Relaxed structures from a DFT study of these cases:
- the reaction SiMe3(NHSiMe3) → Si2C5H16N* + CH3* (SiMe3(NHSiMe3) = hexamethyldisilazane) on bare Ru(0001)
- the reaction SiMe3(NHSiMe3) → C6H18NSi2* + H* (by C-H scission; SiMe3(NHSiMe3) = hexamethyldisilazane) on bare Ru(0001)
- the reaction SiMe3(NHSiMe3) → hmds* + H* (by N-H scission; SiMe3(NHSiMe3) = hexamethyldisilazane) on bare Ru(0001)
- the reaction SiMe3(NHSiMe3) → SiMe3* + NHSiMe3* (SiMe3(NHSiMe3) = hexamethyldisilazane) on bare Ru(0001)
- hexamethyldisilazane adsorbed on bare Ru(0001)

They can include metastable forms and reference structures, such as a clean host or a free molecule. Learned potentials proposed many of the starting structures, and made any amorphous part.

A slab (C6H19NRu64Si2), relaxed in r2SCAN+rVV10 with the first 32 atoms held:
92
Lattice="10.788 0 0 -5.394 9.3427 0 0 0 27.5" pbc="T T F"
Ru 0 1.557 6
Ru 2.697 1.557 6
Ru 5.394 1.557 6
Ru 8.091 1.557 6
Ru -1.348 3.893 6
Ru 1.348 3.893 6
Ru 4.045 3.893 6
Ru 6.743 3.893 6
Ru -2.697 6.228 6
Ru 0 6.228 6
Ru 2.697 6.228 6
Ru 5.394 6.228 6
Ru -4.045 8.564 6
Ru -1.348 8.564 6
Ru 1.348 8.564 6
Ru 4.045 8.564 6
Ru 1.348 0.779 8.126
Ru 4.045 0.779 8.126
Ru 6.743 0.779 8.126
Ru 9.44 0.779 8.126
Ru 0 3.114 8.126
Ru 2.697 3.114 8.126
Ru 5.394 3.114 8.126
Ru 8.091 3.114 8.126
Ru -1.348 5.45 8.126
Ru 1.348 5.45 8.126
Ru 4.045 5.45 8.126
Ru 6.743 5.45 8.126
Ru -2.697 7.786 8.126
Ru 0 7.786 8.126
Ru 2.697 7.786 8.126
Ru 5.394 7.786 8.126
Ru 2.692 1.556 10.248
Ru 8.09 1.559 10.244
Ru -0.003 6.23 10.242
Ru 5.394 6.231 10.244
Ru 0 1.556 10.266
Ru 5.389 1.556 10.255
Ru -1.353 3.897 10.259
Ru 1.35 3.895 10.258
Ru 4.039 3.893 10.255
Ru 6.741 3.895 10.256
Ru -2.696 6.228 10.26
Ru 2.693 6.227 10.254
Ru -4.05 8.57 10.264
Ru -1.347 8.568 10.255
Ru 1.343 8.565 10.255
Ru 4.046 8.567 10.255
Ru 1.34 0.776 12.312
Ru 4.054 0.803 12.299
Ru 6.741 0.781 12.305
Ru 9.423 0.758 12.297
Ru -0.005 3.124 12.34
Ru 2.724 3.114 12.301
Ru 5.389 3.115 12.304
Ru 8.065 3.121 12.297
Ru 6.733 5.423 12.296
Ru -1.355 5.45 12.289
Ru 1.356 5.478 12.298
Ru 4.042 5.453 12.304
Ru -2.688 7.787 12.339
Ru 0.018 7.782 12.298
Ru 2.696 7.789 12.304
Ru 5.359 7.792 12.297
H 0.682 3.344 14.227
H -3.228 7.372 14.23
H -0.97 2.786 14.831
H -1.983 8.601 14.817
H 0.027 0.419 15
C -0.011 3.234 15.107
C -2.638 7.773 15.101
H 3.16 2.527 15.236
H 4.973 7.005 15.246
H -0.188 4.249 15.468
H -2.032 6.94 15.462
N 0.75 0.52 15.71
C 2.751 2.652 16.246
C 5.436 7.063 16.239
Si 0.957 2.142 16.289
Si -4.005 8.35 16.263
H 2.865 3.705 16.519
H 5.827 6.067 16.467
H 3.373 2.066 16.927
H 4.646 7.295 16.957
C 0.266 2.382 18.01
C -3.279 8.543 17.973
H -2.521 9.327 18.021
H -0.78 2.072 18.06
H 0.32 3.434 18.3
H -2.798 7.607 18.27
H -4.05 8.769 18.711
H 0.823 1.807 18.754

A slab (C6H19NRu64Si2), relaxed in r2SCAN+rVV10 with the first 32 atoms held:
92
Lattice="10.788 0 0 -5.394 9.3427 0 0 0 27.5" pbc="T T F"
Ru 0 1.557 6
Ru 2.697 1.557 6
Ru 5.394 1.557 6
Ru 8.091 1.557 6
Ru -1.348 3.893 6
Ru 1.348 3.893 6
Ru 4.045 3.893 6
Ru 6.743 3.893 6
Ru -2.697 6.228 6
Ru 0 6.228 6
Ru 2.697 6.228 6
Ru 5.394 6.228 6
Ru -4.045 8.564 6
Ru -1.348 8.564 6
Ru 1.348 8.564 6
Ru 4.045 8.564 6
Ru 1.348 0.779 8.126
Ru 4.045 0.779 8.126
Ru 6.743 0.779 8.126
Ru 9.44 0.779 8.126
Ru 0 3.114 8.126
Ru 2.697 3.114 8.126
Ru 5.394 3.114 8.126
Ru 8.091 3.114 8.126
Ru -1.348 5.45 8.126
Ru 1.348 5.45 8.126
Ru 4.045 5.45 8.126
Ru 6.743 5.45 8.126
Ru -2.697 7.786 8.126
Ru 0 7.786 8.126
Ru 2.697 7.786 8.126
Ru 5.394 7.786 8.126
Ru 5.392 1.543 10.228
Ru 4.03 3.9 10.242
Ru 6.745 3.904 10.225
Ru -2.698 6.225 10.247
Ru 5.392 6.229 10.24
Ru -4.049 8.565 10.249
Ru 8.086 1.547 10.263
Ru -0.003 1.558 10.261
Ru 2.698 1.558 10.252
Ru -1.342 3.901 10.255
Ru 1.342 3.888 10.258
Ru -0.005 6.237 10.259
Ru 2.697 6.232 10.261
Ru -1.334 8.574 10.258
Ru 1.352 8.57 10.257
Ru 4.032 8.574 10.262
Ru 1.357 0.775 12.303
Ru 4.015 0.756 12.304
Ru 9.486 0.785 12.319
Ru 0.008 3.108 12.299
Ru 2.674 3.108 12.288
Ru 5.391 3.106 12.268
Ru 8.095 3.14 12.317
Ru 1.329 5.42 12.297
Ru 4.053 5.436 12.286
Ru -1.347 5.477 12.296
Ru 6.746 5.504 12.283
Ru -2.693 7.784 12.3
Ru -0.033 7.791 12.311
Ru 5.43 7.799 12.282
Ru 2.704 7.728 12.386
Ru 6.768 0.847 12.509
C 6.618 2.422 13.999
H 5.729 3.183 14.075
H 7.543 3.084 14.193
H 3.949 4.46 14.566
N 2.953 7.547 14.604
H 3.952 7.769 14.633
Si 2.077 9.13 14.595
H 0.66 5.398 14.687
H 6.479 1.994 14.995
H 9.707 0.75 15.159
H -0.072 8 15.156
C 4.097 5.004 15.512
H 5.086 5.47 15.481
H 5.237 0.349 15.57
C 8.716 0.778 15.633
C 0.503 8.822 15.597
C 1.064 5.446 15.71
H 8.478 1.828 15.796
Si 2.741 6.245 15.803
H 1.133 4.412 16.061
H 4.098 4.249 16.305
H 0.322 5.967 16.318
H 8.809 0.296 16.611
H 0.706 8.576 16.644
C 3.04 6.947 17.513
H 4.043 7.375 17.592
H 2.322 7.711 17.812
H 2.977 6.134 18.243

A slab (C6H19NRu64Si2), relaxed in r2SCAN+rVV10 with the first 32 atoms held:
92
Lattice="10.788 0 0 -5.394 9.3427 0 0 0 27.5" pbc="T T F"
Ru 0 1.557 6
Ru 2.697 1.557 6
Ru 5.394 1.557 6
Ru 8.091 1.557 6
Ru -1.348 3.893 6
Ru 1.348 3.893 6
Ru 4.045 3.893 6
Ru 6.743 3.893 6
Ru -2.697 6.228 6
Ru 0 6.228 6
Ru 2.697 6.228 6
Ru 5.394 6.228 6
Ru -4.045 8.564 6
Ru -1.348 8.564 6
Ru 1.348 8.564 6
Ru 4.045 8.564 6
Ru 1.348 0.779 8.126
Ru 4.045 0.779 8.126
Ru 6.743 0.779 8.126
Ru 9.44 0.779 8.126
Ru 0 3.114 8.126
Ru 2.697 3.114 8.126
Ru 5.394 3.114 8.126
Ru 8.091 3.114 8.126
Ru -1.348 5.45 8.126
Ru 1.348 5.45 8.126
Ru 4.045 5.45 8.126
Ru 6.743 5.45 8.126
Ru -2.697 7.786 8.126
Ru 0 7.786 8.126
Ru 2.697 7.786 8.126
Ru 5.394 7.786 8.126
Ru 1.343 3.893 10.247
Ru 6.742 3.895 10.243
Ru -1.352 8.565 10.241
Ru 4.044 8.567 10.244
Ru -0.004 1.562 10.266
Ru 2.697 1.561 10.258
Ru 5.388 1.558 10.253
Ru 8.092 1.56 10.255
Ru -1.348 3.891 10.265
Ru 4.041 3.892 10.255
Ru -2.7 6.234 10.261
Ru 0.002 6.231 10.256
Ru 2.69 6.229 10.255
Ru 5.393 6.23 10.256
Ru -4.046 8.563 10.26
Ru 1.345 8.563 10.255
Ru 1.35 0.775 12.341
Ru 4.07 0.778 12.297
Ru 6.741 0.781 12.304
Ru 9.409 0.779 12.297
Ru -0.011 3.117 12.313
Ru 2.709 3.144 12.3
Ru 5.39 3.116 12.304
Ru 8.076 3.087 12.296
Ru -1.347 5.464 12.34
Ru 1.369 5.451 12.298
Ru 4.041 5.45 12.303
Ru 6.71 5.46 12.295
Ru -2.703 7.787 12.29
Ru 0.003 7.809 12.298
Ru 2.695 7.789 12.305
Ru 5.385 7.766 12.296
H 1.877 1.321 14.208
H -1.986 5.228 14.234
H 0.591 0.138 14.816
H -0.302 5.685 14.833
H -0.989 2.159 14.994
C 1.453 0.756 15.086
C -1.347 5.527 15.111
H 7.192 3.148 15.218
H 2.408 3.844 15.217
H 2.258 0.105 15.432
H -1.768 6.466 15.478
N -0.541 2.741 15.699
C 2.292 3.45 16.234
C 7.464 3.517 16.215
Si 0.976 2.129 16.275
Si -1.538 4.044 16.258
H 6.793 4.351 16.441
H 3.262 3.053 16.546
H 7.266 2.713 16.928
H 2.058 4.297 16.885
H 0.07 0.647 18.048
C 0.851 1.409 17.996
C -1.024 4.556 17.979
H 0.033 4.823 18.041
H 1.797 0.943 18.285
H -1.599 5.433 18.285
H 0.622 2.176 18.739
H -1.218 3.763 18.703

A slab (C6H19NRu64Si2), relaxed in r2SCAN+rVV10 with the first 32 atoms held:
92
Lattice="10.788 0 0 -5.394 9.3427 0 0 0 27.5" pbc="T T F"
Ru 0 1.557 6
Ru 2.697 1.557 6
Ru 5.394 1.557 6
Ru 8.091 1.557 6
Ru -1.348 3.893 6
Ru 1.348 3.893 6
Ru 4.045 3.893 6
Ru 6.743 3.893 6
Ru -2.697 6.228 6
Ru 0 6.228 6
Ru 2.697 6.228 6
Ru 5.394 6.228 6
Ru -4.045 8.564 6
Ru -1.348 8.564 6
Ru 1.348 8.564 6
Ru 4.045 8.564 6
Ru 1.348 0.779 8.126
Ru 4.045 0.779 8.126
Ru 6.743 0.779 8.126
Ru 9.44 0.779 8.126
Ru 0 3.114 8.126
Ru 2.697 3.114 8.126
Ru 5.394 3.114 8.126
Ru 8.091 3.114 8.126
Ru -1.348 5.45 8.126
Ru 1.348 5.45 8.126
Ru 4.045 5.45 8.126
Ru 6.743 5.45 8.126
Ru -2.697 7.786 8.126
Ru 0 7.786 8.126
Ru 2.697 7.786 8.126
Ru 5.394 7.786 8.126
Ru -0.006 1.558 10.245
Ru 5.395 1.558 10.246
Ru -1.349 3.897 10.249
Ru 6.737 3.9 10.247
Ru -2.701 6.228 10.237
Ru -1.357 8.568 10.246
Ru 2.694 1.562 10.252
Ru 8.09 1.552 10.253
Ru 1.344 3.901 10.254
Ru 4.045 3.897 10.256
Ru 0.005 6.227 10.256
Ru 2.696 6.236 10.273
Ru 5.389 6.23 10.257
Ru -4.045 8.566 10.255
Ru 1.358 8.561 10.276
Ru 4.034 8.563 10.276
Ru 1.364 0.8 12.287
Ru 4.014 0.809 12.285
Ru 6.762 0.822 12.293
Ru 9.425 0.813 12.296
Ru -0.006 3.118 12.304
Ru 2.686 3.116 12.297
Ru 5.402 3.096 12.298
Ru 8.083 3.119 12.303
Ru -1.368 5.424 12.291
Ru 1.338 5.411 12.301
Ru 4.04 5.43 12.318
Ru 6.766 5.445 12.292
Ru -2.71 7.783 12.277
Ru -0.029 7.789 12.317
Ru 5.409 7.793 12.315
Ru 2.703 7.784 12.411
H -0.329 7.129 14.173
H 6.199 7.908 14.257
H -0.052 8.971 14.365
H 3.763 5.077 14.536
H 2.885 8.878 14.834
C -0.196 8.003 14.874
N 2.765 7.876 15.012
H 5.434 5.127 15.133
C 5.722 8.215 15.216
H -5.262 9.289 15.162
C 4.403 5.398 15.38
H -1.147 8.064 15.407
H 1.28 5.175 15.492
Si 4.245 7.219 15.756
Si 1.272 7.602 15.937
H -4.257 8.056 15.939
H 4.086 4.775 16.222
C 1.173 5.798 16.388
H 0.181 5.594 16.801
H 6.66 0.448 17.069
H 1.91 5.469 17.12
C 1.155 8.756 17.404
C 4.255 7.4 17.626
H 4.245 8.447 17.938
H 0.161 8.669 17.852
H 5.194 6.963 17.982
H 3.445 6.881 18.138
H 1.891 8.573 18.185

A slab (C6H19NRu64Si2), relaxed in r2SCAN+rVV10 with the first 32 atoms held:
92
Lattice="10.788 0 0 -5.394 9.3427 0 0 0 27.5" pbc="T T F"
Ru 0 1.557 6
Ru 2.697 1.557 6
Ru 5.394 1.557 6
Ru 8.091 1.557 6
Ru -1.348 3.893 6
Ru 1.348 3.893 6
Ru 4.045 3.893 6
Ru 6.743 3.893 6
Ru -2.697 6.228 6
Ru 0 6.228 6
Ru 2.697 6.228 6
Ru 5.394 6.228 6
Ru -4.045 8.564 6
Ru -1.348 8.564 6
Ru 1.348 8.564 6
Ru 4.045 8.564 6
Ru 1.348 0.779 8.126
Ru 4.045 0.779 8.126
Ru 6.743 0.779 8.126
Ru 9.44 0.779 8.126
Ru 0 3.114 8.126
Ru 2.697 3.114 8.126
Ru 5.394 3.114 8.126
Ru 8.091 3.114 8.126
Ru -1.348 5.45 8.126
Ru 1.348 5.45 8.126
Ru 4.045 5.45 8.126
Ru 6.743 5.45 8.126
Ru -2.697 7.786 8.126
Ru 0 7.786 8.126
Ru 2.697 7.786 8.126
Ru 5.394 7.786 8.126
Ru -0.001 1.556 10.249
Ru 2.696 6.231 10.245
Ru 2.692 1.558 10.256
Ru 5.392 1.558 10.252
Ru 8.089 1.557 10.257
Ru -1.349 3.896 10.251
Ru 1.345 3.896 10.255
Ru 4.043 3.895 10.253
Ru 6.739 3.895 10.257
Ru -2.699 6.232 10.252
Ru -0.003 6.229 10.254
Ru 5.392 6.229 10.256
Ru -4.044 8.566 10.257
Ru -1.353 8.564 10.264
Ru 1.349 8.565 10.258
Ru 4.04 8.567 10.256
Ru 1.35 0.803 12.294
Ru 4.04 0.787 12.309
Ru 6.75 0.784 12.302
Ru 9.421 0.799 12.298
Ru -0.002 3.111 12.304
Ru 2.688 3.125 12.302
Ru 5.392 3.122 12.302
Ru 8.09 3.12 12.305
Ru -1.36 5.448 12.304
Ru 1.355 5.449 12.303
Ru 4.028 5.424 12.296
Ru 6.755 5.425 12.298
Ru -2.684 7.779 12.308
Ru -0.001 7.78 12.313
Ru 2.676 7.79 12.295
Ru 5.387 7.791 12.342
H 5.49 7.086 14.188
H 3.557 0.847 14.708
H 0.116 7.643 14.68
H 5.648 8.834 14.795
C 5.34 7.813 15.038
H -2.308 6.711 15.165
H 4.281 7.794 15.302
H 6.451 4.769 15.376
C 3.601 0.846 15.809
C 0.197 7.854 15.759
N -2.645 7.332 15.897
H 0.995 8.591 15.876
H 4.365 1.57 16.104
H 2.63 1.218 16.152
H 0.512 6.918 16.231
C 6.166 5.215 16.337
Si 6.496 7.049 16.328
Si -1.435 8.463 16.433
H 5.107 4.992 16.492
H 6.743 4.712 17.116
H -4.537 8.928 17.939
C 6.091 7.848 17.963
H 5.037 7.679 18.195
C -1.328 8.53 18.299
H -0.435 9.091 18.589
H -1.246 7.529 18.73
H -4.101 7.434 18.779
H -2.186 9.027 18.754

A slab (C6H19NRu64Si2), relaxed in r2SCAN+rVV10 with the first 32 atoms held:
92
Lattice="10.788 0 0 -5.394 9.3427 0 0 0 27.5" pbc="T T F"
Ru 0 1.557 6
Ru 2.697 1.557 6
Ru 5.394 1.557 6
Ru 8.091 1.557 6
Ru -1.348 3.893 6
Ru 1.348 3.893 6
Ru 4.045 3.893 6
Ru 6.743 3.893 6
Ru -2.697 6.228 6
Ru 0 6.228 6
Ru 2.697 6.228 6
Ru 5.394 6.228 6
Ru -4.045 8.564 6
Ru -1.348 8.564 6
Ru 1.348 8.564 6
Ru 4.045 8.564 6
Ru 1.348 0.779 8.126
Ru 4.045 0.779 8.126
Ru 6.743 0.779 8.126
Ru 9.44 0.779 8.126
Ru 0 3.114 8.126
Ru 2.697 3.114 8.126
Ru 5.394 3.114 8.126
Ru 8.091 3.114 8.126
Ru -1.348 5.45 8.126
Ru 1.348 5.45 8.126
Ru 4.045 5.45 8.126
Ru 6.743 5.45 8.126
Ru -2.697 7.786 8.126
Ru 0 7.786 8.126
Ru 2.697 7.786 8.126
Ru 5.394 7.786 8.126
Ru 4.042 3.889 10.248
Ru 6.739 3.892 10.244
Ru -2.698 6.231 10.241
Ru -0.008 6.226 10.213
Ru 2.703 6.23 10.247
Ru -4.041 8.567 10.247
Ru 0 1.562 10.267
Ru 2.696 1.562 10.266
Ru 5.389 1.559 10.25
Ru 8.095 1.56 10.254
Ru -1.35 3.89 10.259
Ru 1.347 3.885 10.265
Ru 5.39 6.228 10.262
Ru -1.35 8.57 10.254
Ru 1.339 8.567 10.25
Ru 4.039 8.568 10.253
Ru 1.358 0.761 12.317
Ru 4.06 0.788 12.297
Ru 6.75 0.794 12.299
Ru 9.402 0.784 12.291
Ru 2.728 3.12 12.303
Ru 5.393 3.11 12.302
Ru 8.059 3.096 12.286
Ru 4.057 5.441 12.313
Ru -1.331 5.472 12.324
Ru 1.347 5.465 12.297
Ru 6.747 5.459 12.289
Ru -2.715 7.783 12.286
Ru -0.016 7.777 12.331
Ru 2.713 7.821 12.313
Ru 5.4 7.772 12.309
Ru -0.011 3.111 12.393
H 4.056 7.015 13.396
C -0.067 6.063 13.979
H 1.029 5.726 14.172
H 1.86 0.557 14.342
H -0.085 7.111 14.384
H -1.037 2.653 14.718
H 3.13 3.112 14.736
N -0.214 3.26 14.799
H 7.59 4.248 14.78
H 0.182 0.188 14.907
C 1.137 0.641 15.187
Si -0.811 4.89 15.254
C -2.654 4.827 15.536
H -3.071 5.839 15.522
C 2.643 3.244 15.714
Si 0.99 2.396 15.795
H 2.606 4.318 15.906
H 1.59 0 15.952
H 3.317 2.793 16.449
H 7.931 4.389 16.52
C -0.112 5.503 16.888
H 0.976 5.457 16.959
H -0.391 6.559 16.964
H -0.674 2.067 17.626
C 0.398 2.277 17.572
H -0.542 4.992 17.75
H 0.914 1.45 18.065
H 0.594 3.178 18.151

A slab (C6H19NRu64Si2), relaxed in r2SCAN+rVV10 with the first 32 atoms held:
92
Lattice="10.788 0 0 -5.394 9.3427 0 0 0 27.5" pbc="T T F"
Ru 0 1.557 6
Ru 2.697 1.557 6
Ru 5.394 1.557 6
Ru 8.091 1.557 6
Ru -1.348 3.893 6
Ru 1.349 3.893 6
Ru 4.046 3.893 6
Ru 6.743 3.893 6
Ru -2.697 6.229 6
Ru 0 6.229 6
Ru 2.697 6.229 6
Ru 5.394 6.229 6
Ru -4.045 8.564 6
Ru -1.348 8.564 6
Ru 1.349 8.564 6
Ru 4.046 8.564 6
Ru 1.349 0.779 8.126
Ru 4.045 0.779 8.126
Ru 6.743 0.779 8.126
Ru 9.44 0.779 8.126
Ru 0 3.114 8.126
Ru 2.697 3.114 8.126
Ru 5.394 3.114 8.126
Ru 8.091 3.114 8.126
Ru -1.348 5.45 8.126
Ru 1.349 5.45 8.126
Ru 4.046 5.45 8.126
Ru 6.743 5.45 8.126
Ru -2.697 7.786 8.126
Ru 0 7.786 8.126
Ru 2.697 7.786 8.126
Ru 5.394 7.786 8.126
Ru -0.002 1.555 10.246
Ru 2.685 1.565 10.215
Ru 1.347 3.901 10.249
Ru 6.738 3.893 10.245
Ru -2.699 6.232 10.245
Ru 4.042 8.549 10.242
Ru -4.036 8.557 10.244
Ru 5.392 1.555 10.256
Ru 8.091 1.555 10.255
Ru -1.356 3.897 10.255
Ru 4.048 3.874 10.252
Ru 0.004 6.224 10.257
Ru 2.685 6.237 10.251
Ru 5.4 6.234 10.255
Ru -1.348 8.565 10.262
Ru 1.344 8.556 10.285
Ru 1.356 0.784 12.283
Ru 4.032 0.781 12.322
Ru 9.479 0.817 12.267
Ru -0.001 3.128 12.297
Ru 2.685 3.094 12.285
Ru 5.39 3.127 12.292
Ru 8.098 3.152 12.289
Ru -1.365 5.423 12.293
Ru 1.351 5.413 12.291
Ru 4.044 5.399 12.284
Ru 6.755 5.436 12.302
Ru -2.735 7.785 12.295
Ru 6.744 0.817 12.363
Ru -0.029 7.756 12.371
Ru 2.758 7.762 12.354
Ru 5.369 7.792 12.367
N 4.068 7.938 14.052
H 7.605 1.171 14.177
H 0.141 6.87 14.22
Si 5.061 0.201 14.425
H 4.069 8.917 14.364
H 3.858 4.68 14.651
C 6.752 0.989 14.89
C -0.172 7.694 14.917
H 6.618 6.081 15.078
H 6.56 1.978 15.31
H 2.394 5.439 15.288
H -1.13 7.359 15.319
C 3.472 5.341 15.442
Si 4.341 6.985 15.522
H 7.206 0.34 15.644
H 2.936 0.423 15.708
H 3.805 1.958 15.675
H 0.598 7.644 15.693
C 3.926 0.878 15.779
C 6.165 6.733 15.833
H -4.087 7.685 15.803
H 3.638 4.81 16.386
H 4.349 0.66 16.766
H 6.328 6.279 16.816
H 2.551 8.011 16.936
C 3.642 7.971 16.954
H 4.019 8.998 16.967
H 3.934 7.507 17.9

A slab (C6H19NRu64Si2), relaxed in r2SCAN+rVV10 with the first 32 atoms held:
92
Lattice="10.788 0 0 -5.394 9.3427 0 0 0 27.5" pbc="T T F"
Ru 0 1.557 6
Ru 2.697 1.557 6
Ru 5.394 1.557 6
Ru 8.091 1.557 6
Ru -1.348 3.893 6
Ru 1.348 3.893 6
Ru 4.045 3.893 6
Ru 6.743 3.893 6
Ru -2.697 6.228 6
Ru 0 6.228 6
Ru 2.697 6.228 6
Ru 5.394 6.228 6
Ru -4.045 8.564 6
Ru -1.348 8.564 6
Ru 1.348 8.564 6
Ru 4.045 8.564 6
Ru 1.348 0.779 8.126
Ru 4.045 0.779 8.126
Ru 6.743 0.779 8.126
Ru 9.44 0.779 8.126
Ru 0 3.114 8.126
Ru 2.697 3.114 8.126
Ru 5.394 3.114 8.126
Ru 8.091 3.114 8.126
Ru -1.348 5.45 8.126
Ru 1.348 5.45 8.126
Ru 4.045 5.45 8.126
Ru 6.743 5.45 8.126
Ru -2.697 7.786 8.126
Ru 0 7.786 8.126
Ru 2.697 7.786 8.126
Ru 5.394 7.786 8.126
Ru -0.002 1.555 10.247
Ru 2.685 1.564 10.215
Ru 1.346 3.901 10.249
Ru 6.738 3.893 10.244
Ru -2.699 6.232 10.245
Ru 4.041 8.549 10.242
Ru -4.037 8.557 10.243
Ru 5.392 1.555 10.256
Ru 8.091 1.555 10.255
Ru -1.356 3.897 10.256
Ru 4.047 3.875 10.252
Ru 0.004 6.224 10.257
Ru 2.686 6.236 10.252
Ru 5.399 6.234 10.255
Ru -1.348 8.565 10.263
Ru 1.345 8.556 10.285
Ru 1.356 0.784 12.283
Ru 4.032 0.782 12.322
Ru 9.479 0.817 12.268
Ru -0.002 3.128 12.298
Ru 2.685 3.095 12.286
Ru 5.389 3.128 12.292
Ru 8.098 3.152 12.29
Ru -1.366 5.423 12.293
Ru 1.352 5.412 12.292
Ru 4.043 5.398 12.286
Ru 6.756 5.436 12.301
Ru -2.735 7.785 12.294
Ru 6.745 0.817 12.363
Ru -0.028 7.756 12.372
Ru 2.759 7.761 12.355
Ru 5.37 7.793 12.366
N 4.07 7.939 14.051
H 7.608 1.178 14.177
H 0.141 6.861 14.207
Si 5.07 0.196 14.422
H 4.063 8.919 14.361
H 3.977 4.681 14.648
C 6.755 0.994 14.89
C -0.155 7.688 14.91
H 6.685 6.145 15.088
H 6.556 1.983 15.307
H 2.503 5.369 15.344
H -1.106 7.353 15.33
C 3.589 5.319 15.458
Si 4.388 6.999 15.521
H 7.212 0.348 15.645
H 2.93 0.435 15.68
H 3.831 1.95 15.686
H 0.632 7.635 15.669
H -4.059 7.784 15.733
C 3.929 0.867 15.773
C 6.224 6.819 15.819
H 3.812 4.788 16.391
H 4.333 0.621 16.762
H 6.414 6.418 16.819
H 2.571 7.99 16.925
C 3.662 7.968 16.951
H 4.021 9.001 16.966
H 3.955 7.509 17.899

A slab (C6H19NRu64Si2), relaxed in r2SCAN+rVV10 with the first 32 atoms held:
92
Lattice="10.788 0 0 -5.394 9.3427 0 0 0 27.5" pbc="T T F"
Ru 0 1.557 6
Ru 2.697 1.557 6
Ru 5.394 1.557 6
Ru 8.091 1.557 6
Ru -1.348 3.893 6
Ru 1.348 3.893 6
Ru 4.045 3.893 6
Ru 6.743 3.893 6
Ru -2.697 6.228 6
Ru 0 6.228 6
Ru 2.697 6.228 6
Ru 5.394 6.228 6
Ru -4.045 8.564 6
Ru -1.348 8.564 6
Ru 1.348 8.564 6
Ru 4.045 8.564 6
Ru 1.348 0.779 8.126
Ru 4.045 0.779 8.126
Ru 6.743 0.779 8.126
Ru 9.44 0.779 8.126
Ru 0 3.114 8.126
Ru 2.697 3.114 8.126
Ru 5.394 3.114 8.126
Ru 8.091 3.114 8.126
Ru -1.348 5.45 8.126
Ru 1.348 5.45 8.126
Ru 4.045 5.45 8.126
Ru 6.743 5.45 8.126
Ru -2.697 7.786 8.126
Ru 0 7.786 8.126
Ru 2.697 7.786 8.126
Ru 5.394 7.786 8.126
Ru 2.682 1.567 10.239
Ru 1.341 3.903 10.245
Ru 4.049 3.891 10.244
Ru 2.684 6.227 10.247
Ru 5.39 6.231 10.234
Ru -4.047 8.562 10.242
Ru 4.04 8.573 10.242
Ru -0.01 1.558 10.251
Ru 5.405 1.552 10.268
Ru 8.076 1.564 10.257
Ru -1.356 3.893 10.251
Ru 6.739 3.889 10.251
Ru -2.695 6.232 10.258
Ru -0.014 6.239 10.263
Ru -1.344 8.557 10.263
Ru 1.339 8.569 10.279
Ru 1.284 0.803 12.277
Ru 3.992 0.82 12.294
Ru 9.438 0.817 12.284
Ru 0.002 3.115 12.294
Ru 5.404 3.142 12.298
Ru 8.087 3.134 12.303
Ru 2.661 3.178 12.278
Ru -1.374 5.429 12.326
Ru 1.342 5.427 12.297
Ru 4.055 5.378 12.273
Ru 6.718 5.448 12.299
Ru -2.722 7.738 12.301
Ru 2.727 7.766 12.304
Ru 5.444 7.808 12.275
Ru 6.725 0.74 12.407
Ru 0.031 7.845 12.463
H -1.351 6.992 13.397
H 2.883 1.351 13.826
H 3.906 7.108 13.766
N 0.729 9.018 14.215
C 3.208 0.735 14.733
C 3.653 7.767 14.669
H 4.355 8.602 14.717
H -2.775 9.159 14.774
H 5.164 2.969 15.036
H 1.636 5.748 15.206
Si 4.985 0.513 15.287
Si 1.91 8.199 15.251
H 3.93 7.042 15.447
H 2.822 1.421 15.499
H 6.688 2.323 15.627
C 5.606 2.229 15.716
H 0.149 6.486 15.779
C 1.234 6.55 15.837
H 8.459 0.803 16.227
H -1.418 7.983 16.556
H 5.315 2.507 16.734
C 2.466 9.336 16.655
C -0.808 8.846 16.835
H 1.538 6.342 16.868
H 7.092 0.444 17.279
H 3.127 8.756 17.306
H 0.018 8.486 17.443
H 3.963 0.142 17.47
